Relaxed surfaces of Re2Ti5O14 (P21/c)

Miller indices refer to the conventional cell with roughly a = 9.8 Å, b = 4.7 Å, c = 9.9 Å, beta = 100.4°. A slab's termination, or an adsorbate's site, needn't be the most stable one. Unless it was free, the lattice is the bulk crystal's, which may come from another functional.

A (21-1) slab (112 O, 16 Re and 40 Ti atoms), relaxed in r2SCAN:
168
Lattice="10.9218 0 0 -5.2564 12.2879 0 0 0 27.6056" pbc="T T F"
O 1.971 2.669 7.244
O 4.186 0.922 7.507
O -0.192 4.388 7.522
O -2.519 6.23 7.5
O 6.048 7.91 7.508
O 3.703 9.713 7.507
O 1.324 11.412 7.488
Ti -1.293 5.369 8.536
Ti 0.051 12.249 8.503
O 8.325 3.796 8.64
O 5.983 5.354 8.64
Ti 7.217 7.013 8.612
O 3.605 7.152 8.569
Ti 4.882 8.796 8.552
Ti 2.513 10.576 8.564
O 1.854 0.191 8.738
Re 2.97 1.895 8.705
Re 0.994 3.433 8.728
O 4.384 3.374 8.701
O 2.128 5.133 8.688
O -0.137 6.966 8.709
O 1.317 8.915 8.713
O 6.083 10.458 8.691
O -1.069 10.64 8.663
O 3.724 12.225 8.723
O 6.577 1.474 8.784
O -0.394 1.926 8.778
Ti 4.055 5.287 8.829
O -2.508 8.683 8.765
Re 8.492 1.881 8.999
Re 6.439 3.421 8.976
Ti 10.881 0.019 9.087
Ti 1.759 7.07 9.053
Ti -0.592 8.806 9.081
Ti -2.961 10.533 9.061
O 6.011 7.911 10.032
O 4.205 0.882 10.069
O -0.275 4.433 10.095
O -2.53 6.141 10.079
O 3.703 9.655 10.065
O 1.331 11.368 10.07
O 1.975 2.632 10.266
O 4.009 5.308 10.65
O 0.015 0.027 10.885
O 8.579 1.711 10.861
O 6.182 3.497 10.851
O 1.799 7.032 10.874
O -0.524 8.834 10.872
O -2.908 10.554 10.855
Ti 4.259 0.854 11.902
Ti 6.071 7.896 11.87
Ti 3.747 9.674 11.876
Ti 1.376 11.418 11.854
Re -0.451 4.513 12.035
Re -2.468 6.04 12.003
O 6.397 5.966 12.043
O 6.196 1.015 12.081
Ti 1.923 2.624 12.148
O 8.533 4.067 12.073
O -0.535 6.487 12.103
O 4.125 7.719 12.071
O -2.884 8.031 12.064
O 1.811 9.521 12.149
O 5.669 9.824 12.055
O -0.568 11.259 12.116
O 3.323 11.558 12.094
O 2.351 0.728 12.19
O -0.02 2.537 12.161
O 3.872 2.822 12.152
Re 4.993 4.495 12.174
O 1.606 4.587 12.164
Re 3.015 6.048 12.203
Ti -1.749 9.638 12.228
Ti 9.716 0.907 12.276
Ti 0.695 7.979 12.329
Ti -4.137 11.419 12.293
Ti 7.31 2.574 12.37
O -0.001 0.003 13.44
O 6.189 3.544 13.445
O -2.905 10.511 13.414
O 8.55 1.722 13.452
O 1.798 7.025 13.508
O -0.556 8.804 13.485
O 3.997 5.259 13.688
O 6.016 7.921 13.916
O -0.352 4.376 14.12
O 8.215 6.156 14.097
O 4.349 0.89 14.164
O 1.996 2.67 14.191
O 3.824 9.637 14.16
O 1.463 11.459 14.152
Ti 2.704 10.607 15.234
Ti 3.228 1.762 15.312
Ti -1.603 5.202 15.275
Ti 0.298 12.274 15.328
O 1.997 0.165 15.414
Ti 0.84 3.543 15.376
Re 6.998 7.133 15.401
O -2.514 8.594 15.44
Re 5.021 8.686 15.431
O -0.889 10.644 15.444
O 6.69 1.623 15.51
O -0.341 1.921 15.488
O 4.344 3.356 15.55
O 8.202 3.66 15.455
O 1.975 5.15 15.541
O 5.888 5.462 15.533
O -0.373 6.694 15.501
O 1.48 9.114 15.531
O 6.141 10.359 15.452
Ti -2.831 10.557 15.456
O 3.817 12.165 15.524
Re 1.559 7.141 15.602
O 3.616 7.215 15.562
Re -0.458 8.668 15.569
Ti 0.089 0.038 15.702
Ti 8.638 1.762 15.75
Ti 6.266 3.506 15.729
Ti 3.942 5.285 15.734
O 4.333 0.865 16.719
O 1.999 2.627 16.749
O -0.384 4.347 16.733
O 8.214 6.149 16.731
O 1.434 11.469 16.743
O 3.831 9.684 16.753
O 6.004 7.873 16.955
O -2.886 10.546 17.339
O 0.143 0.011 17.535
O 8.683 1.813 17.534
O 6.31 3.526 17.54
O 1.621 7.04 17.526
O -0.633 8.748 17.509
O 4.002 5.269 17.573
Ti 4.388 0.874 18.517
Ti 2.052 2.648 18.543
Ti -0.317 4.374 18.523
Ti 8.254 6.11 18.551
Re 3.574 9.759 18.628
Re 1.521 11.3 18.605
O 1.599 4.497 18.84
Ti 5.958 7.893 18.775
O -0.514 11.254 18.828
O 3.436 11.706 18.818
O 2.494 0.701 18.867
O 6.289 0.955 18.882
O 0.16 2.54 18.941
O 3.93 2.722 18.914
O 8.696 4.266 18.892
O -0.771 6.215 18.895
O -3.037 8.047 18.916
Re -1.903 9.748 18.876
O 5.629 9.806 18.902
Re -3.879 11.285 18.899
Ti 7.5 2.605 19.04
O 6.408 6.028 19.035
Ti 2.797 6.167 18.993
O 4.03 7.827 18.965
O 1.689 9.385 18.966
Ti 9.962 0.932 19.101
Ti 5.131 4.385 19.053
Ti 0.384 7.811 19.068
O 8.69 1.768 20.116
O 6.31 3.467 20.097
O 3.965 5.27 20.096
O 1.61 6.95 20.105
O -0.716 8.793 20.082
O -5.095 12.258 20.097
O -2.882 10.51 20.36

A (100) slab (56 O, 8 Re and 20 Ti atoms), relaxed in r2SCAN with the first 42 atoms held:
84
Lattice="4.6765 0 0 0 9.87 0 0 0 32.8223" pbc="T T F"
Re 0.017 1.124 11.668
O 0.964 2.944 11.704
Re 2.322 6.059 11.668
O 1.375 7.879 11.704
O 3.302 1.991 12.852
Re 2.355 3.811 12.888
O 3.713 6.926 12.852
Re 4.66 8.746 12.888
O 1.051 0.504 13.22
O 1.287 5.439 13.22
O 3.74 4.39 14.219
O 3.275 9.325 14.219
Ti 2.402 1.213 14.417
Ti 4.612 6.148 14.417
O 1.455 2.903 14.454
O 0.884 7.838 14.454
O 3.817 1.802 15.596
O 3.198 6.737 15.596
Ti 0.037 3.526 15.717
Ti 2.301 8.461 15.717
O 1.469 0.301 15.868
O 0.87 5.236 15.868
O 3.237 4.135 16.954
O 3.778 9.07 16.954
Ti 0 0.919 17.08
Ti 2.338 5.854 17.08
O 0.898 2.637 17.206
O 1.44 7.572 17.206
O 3.208 1.537 18.292
O 3.807 6.472 18.292
Ti 2.375 3.247 18.443
Ti 4.64 8.182 18.443
O 0.86 0.035 18.564
O 1.478 4.97 18.564
Ti 2.274 0.624 19.743
O 3.793 3.869 19.707
Ti 0.064 5.559 19.743
O 3.222 8.804 19.707
O 1.402 2.382 19.941
O 0.936 7.317 19.941
O 3.626 1.334 20.941
O 3.389 6.269 20.941
O 2.928 2.316 7.194
O 4.087 7.251 7.194
O 0.993 0.392 7.29
O 1.346 5.327 7.29
Ti 2.396 3.921 7.805
Ti 4.619 8.856 7.805
Ti 2.075 1.227 8.49
Ti 0.264 6.162 8.49
O 3.812 4.619 8.697
O 3.203 9.554 8.697
O 1.366 2.982 8.96
O 0.972 7.917 8.96
O 3.784 2.064 10.138
O 3.23 6.999 10.138
O 1.281 0.496 10.206
Ti 0.016 3.665 10.233
O 1.057 5.431 10.206
Ti 2.322 8.6 10.233
O 3.431 4.474 11.37
O 3.584 9.409 11.37
Re 0.032 2.955 21.305
O 0.972 4.752 21.283
Re 2.306 7.89 21.305
O 1.366 9.687 21.283
Re 0.026 0.705 22.43
Re 2.312 5.64 22.43
O 3.371 3.854 22.55
O 3.644 8.789 22.55
O 1.106 2.316 22.843
O 1.233 7.251 22.843
O 3.413 1.412 23.769
O 3.602 6.347 23.769
O 1.413 4.674 23.984
O 0.925 9.609 23.984
Ti 2.474 3.067 24.263
Ti 4.54 8.002 24.263
Ti 2.389 0.368 24.882
Ti 4.626 5.303 24.882
O 3.601 3.952 25.454
O 3.414 8.887 25.454
O 1.8 1.932 25.566
O 0.539 6.867 25.566

A (20-1) slab (84 O, 12 Re and 30 Ti atoms), relaxed in r2SCAN:
126
Lattice="4.6765 0 0 0 20.3157 0 0 0 28.5004" pbc="T T F"
O 3.255 4.388 7.268
O 2.841 10.151 7.312
O 2.894 7.131 7.361
O 2.977 15.969 7.437
O 3.052 1.574 7.501
O 3.079 13.024 7.462
O 2.986 18.916 7.463
Ti 2.371 8.648 8.24
Ti 2.548 0.095 8.434
Ti 2.5 11.564 8.43
Ti 2.55 14.478 8.422
Ti 2.511 17.431 8.44
Re 2.453 3.143 8.512
Re 2.42 5.633 8.497
O 1.298 10.067 9.232
O 1.345 13.017 9.177
O 1.374 1.537 9.319
O 1.301 7.242 9.275
O 1.333 15.944 9.253
O 1.326 18.879 9.265
O 1.364 4.38 9.62
O 3.635 8.698 9.604
O 3.777 0.032 9.805
O 3.777 11.501 9.785
O 3.79 14.456 9.781
O 3.749 17.384 9.793
O 3.712 2.971 9.917
O 3.683 5.857 9.919
Ti 0.113 15.909 10.635
Ti 0.115 1.473 10.721
Re 0.001 7.449 10.738
Re 0.034 9.955 10.71
Ti 0.183 12.973 10.653
Ti 0.128 18.878 10.651
Ti 0.04 4.419 10.989
O 1.006 11.533 11.599
O 1.002 14.442 11.578
O 0.888 17.373 11.58
O 0.9 20.297 11.621
O 0.868 2.891 11.731
O 0.881 5.933 11.723
O 1.083 8.711 11.797
O 3.455 13.046 12.035
O 3.256 15.853 12.131
O 3.207 18.82 12.092
O 3.235 1.419 12.159
O 3.213 4.372 12.222
O 3.287 7.301 12.229
O 3.33 10.202 12.211
Ti 2.363 17.318 12.891
Ti 2.426 2.825 13.095
Re 2.398 11.781 13.11
Re 2.374 14.322 13.097
Ti 2.428 20.22 13.082
Ti 2.37 5.825 13.17
Ti 2.46 8.765 13.172
O 1.393 15.912 13.95
O 1.413 18.779 13.948
O 1.484 1.392 13.967
O 1.423 4.344 13.991
O 1.469 10.24 14.044
O 1.473 7.284 14.06
O 1.311 13.051 14.159
O 3.649 17.391 14.341
O 3.811 2.841 14.44
O 3.761 5.781 14.509
O 3.822 8.733 14.534
O 3.807 20.201 14.456
O 3.751 11.662 14.552
O 3.732 14.529 14.55
Ti 0.122 1.361 15.327
Ti 0.032 4.301 15.33
Ti 0.088 7.301 15.404
Ti 0.09 10.222 15.417
Re 0.035 16.12 15.403
Re 0.059 18.661 15.39
Ti 0.025 13.124 15.608
O 0.949 2.825 16.271
O 0.875 5.753 16.278
O 0.896 8.707 16.341
O 0.992 20.24 16.289
O 0.869 11.622 16.408
O 0.918 14.589 16.369
O 1.116 17.395 16.465
O 3.422 1.415 16.704
O 3.219 4.193 16.777
O 3.206 7.235 16.769
O 3.238 10.144 16.879
O 3.226 13.068 16.919
O 3.34 15.999 16.922
O 3.344 18.908 16.901
Ti 2.378 5.706 17.511
Re 2.372 0.171 17.79
Re 2.339 2.677 17.762
Ti 2.453 8.653 17.778
Ti 2.466 11.563 17.849
Ti 2.521 17.469 17.846
Ti 2.451 14.533 17.865
O 1.344 4.268 18.581
O 1.373 7.154 18.583
O 1.438 10.093 18.694
O 1.41 13.058 18.707
O 1.452 15.985 18.719
O 1.438 18.941 18.715
O 1.296 1.427 18.896
O 3.702 5.745 18.88
O 3.639 2.884 19.226
O 3.712 8.589 19.181
O 3.664 11.563 19.235
O 3.671 14.498 19.246
O 3.636 0.058 19.268
O 3.683 17.424 19.323
Re 0.082 4.492 20.003
Re 0.114 6.983 19.988
Ti 0.209 10.031 20.065
Ti 0.172 13.011 20.059
Ti 0.211 15.964 20.078
Ti 0.162 18.877 20.069
Ti 0.032 1.477 20.259
O 0.713 8.553 20.998
O 0.647 11.525 21.037
O 0.74 17.418 21.038
O 0.555 2.995 21.139
O 0.639 14.472 21.063
O 0.915 5.739 21.232
O 0.502 20.29 21.188

A (010) slab (84 O, 12 Re and 30 Ti atoms), relaxed in r2SCAN:
126
Lattice="9.7781 0 0 -1.8549 9.6941 0 0 0 28.4931" pbc="T T F"
O -0.383 4.708 7.072
O 8.56 2.002 7.35
O 5.733 8.838 7.333
O 0.567 7.345 7.444
O 3.339 0.474 7.461
O 4.264 3.225 7.514
O 5.094 6.021 7.491
Ti 7.597 0.74 8.215
Re 8.544 3.643 8.43
Ti 0.586 8.891 8.421
Ti 3.261 2.007 8.46
Ti 4.162 4.788 8.466
Re -0.463 6.057 8.47
Ti 4.988 7.578 8.459
O 1.666 0.902 9.216
O 2.529 3.756 9.156
O 3.439 6.546 9.232
O 4.262 9.325 9.239
O 7.043 2.464 9.262
O -0.977 7.899 9.3
O 8.771 0.294 9.578
O 7.932 5.146 9.562
O -0.057 2.97 9.789
O 0.837 5.825 9.831
O 6.22 7.262 9.817
O 4.426 1.679 9.852
O 5.311 4.493 9.881
O 1.722 8.562 9.853
Re 0.39 1.192 10.666
Ti 5.845 2.772 10.67
Ti 1.493 4.019 10.695
Ti 2.279 6.85 10.695
Re 7.572 8.492 10.717
Ti 3.158 9.617 10.668
Ti 6.652 5.603 10.909
O 6.208 1.138 11.583
O 1.772 2.374 11.553
O 2.689 5.203 11.553
O 3.504 8.02 11.61
O 7.062 3.908 11.698
O 7.955 6.75 11.707
O -0.805 9.381 11.756
O 0.134 4.521 12.033
O 8.865 1.851 12.126
O 6.125 8.78 12.126
O 3.605 0.378 12.221
O 4.427 3.177 12.183
O 5.291 5.984 12.226
O 0.864 7.239 12.216
Ti 7.523 0.752 12.966
Ti 3.157 1.983 13.074
Re 8.518 3.622 13.088
Ti 4.028 4.77 13.095
Re -0.494 6.055 13.114
Ti 0.546 8.874 13.077
Ti 4.863 7.618 13.165
O 2.678 3.706 13.924
O 4.363 9.306 13.948
O 1.816 0.906 14
O 7.129 2.43 13.971
O 3.529 6.51 13.967
O -0.885 7.847 14.035
O 7.869 5.156 14.147
O 8.796 0.309 14.346
O 4.456 1.663 14.526
O 0.042 3 14.458
O 5.291 4.459 14.546
O 0.889 5.753 14.493
O 6.201 7.277 14.522
O 1.75 8.553 14.569
Ti 5.79 2.771 15.329
Re 0.433 1.208 15.379
Ti 1.473 4.027 15.416
Ti 2.229 6.83 15.419
Re 7.59 8.469 15.405
Ti 3.1 9.618 15.398
Ti 6.596 5.599 15.527
O 6.219 1.137 16.267
O 1.792 2.391 16.278
O 2.677 5.225 16.272
O 3.5 8.024 16.31
O 7.053 3.933 16.367
O 7.938 6.698 16.367
O -0.793 9.368 16.46
O 0.123 4.534 16.737
O 8.882 1.903 16.786
O 6.135 8.755 16.795
O 3.617 0.356 16.94
O 4.431 3.173 16.883
O 5.28 5.985 16.91
O 0.845 7.221 16.94
Ti 7.58 0.756 17.584
Ti 3.207 2.003 17.798
Re 8.499 3.645 17.776
Ti 4.085 4.77 17.825
Re -0.537 6.039 17.828
Ti 4.917 7.619 17.823
Ti 0.565 8.866 17.799
O 2.649 3.715 18.64
O 3.499 6.526 18.641
O 4.384 9.341 18.612
O 1.764 0.978 18.662
O 7.147 2.415 18.676
O -0.985 7.817 18.704
O 8.859 0.299 18.931
O 7.843 5.141 18.915
O -0.049 3.052 19.193
O 6.115 7.311 19.231
O 4.367 1.699 19.261
O 5.189 4.478 19.254
O 0.739 5.749 19.277
O 1.602 8.603 19.338
Re 0.464 1.209 20.023
Ti 5.916 2.731 20.034
Ti 2.333 6.854 20.033
Ti 3.235 9.636 20.027
Ti 1.514 4.044 20.072
Re 7.617 8.49 20.064
Ti 6.67 5.587 20.278
O 6.022 1.174 21.002
O 1.494 2.498 21.049
O 2.411 5.321 21.032
O 3.336 8.072 20.979
O 7.633 6.849 21.144
O 6.661 3.991 21.16
O -1.31 9.555 21.421
